Relaxed crystal structures

BaIn2Ge2 (P-3m1), relaxed in r2SCAN+rVV10:
{"group": "P-3m1", "cell": {"a": 4.542, "c": 7.853}, "sites": [["Ba", "1a", 0, 0, 0], ["In", "2d", "1/3", "2/3", 0.3668], ["Ge", "2d", "1/3", "2/3", 0.7357]]}

BaIn2Ge2 (P-3m1), relaxed in PBEsol:
{"group": "P-3m1", "cell": {"a": 4.541, "c": 7.731}, "sites": [["Ba", "1a", 0, 0, 0], ["In", "2d", "1/3", "2/3", 0.3653], ["Ge", "2d", "1/3", "2/3", 0.7397]]}

Sr2InGe (P21/m), relaxed in r2SCAN+rVV10:
{"group": "P2_1/m", "cell": {"a": 6.468, "b": 4.442, "c": 9.377, "beta": 107.78}, "sites": [["Sr", "2e", 0.1962, 0.25, 0.4218], ["Sr", "2e", 0.7221, 0.25, 0.9383], ["In", "2e", 0.6375, 0.25, 0.2844], ["Ge", "2e", 0.1487, 0.25, 0.7858]]}

PtInGe (P4/nmm), relaxed in r2SCAN+rVV10:
{"group": "P4/nmm", "origin": 2, "cell": {"a": 4.384, "c": 6.152}, "sites": [["Pt", "2c", 0.25, 0.25, 0.2809], ["In", "2a", 0.75, 0.25, 0], ["Ge", "2b", 0.75, 0.25, 0.5]]}

PtInGe (F-43m), relaxed in r2SCAN+rVV10:
{"group": "F-43m", "cell": {"a": 6.204}, "sites": [["Pt", "4a", 0, 0, 0], ["In", "4c", 0.25, 0.25, 0.25], ["Ge", "4d", 0.75, 0.75, 0.75]]}

Ca4In3Ge4 (C2/m), relaxed in r2SCAN+rVV10:
{"group": "C2/m", "cell": {"a": 16.866, "b": 4.433, "c": 7.402, "beta": 107.3}, "sites": [["Ca", "4i", 0.3525, 0, 0.0808], ["Ca", "4i", 0.4261, 0, 0.6379], ["In", "2a", 0, 0, 0], ["In", "4i", 0.2127, 0, 0.6234], ["Ge", "4i", 0.055, 0, 0.659], ["Ge", "4i", 0.1885, 0, 0.2233]]}
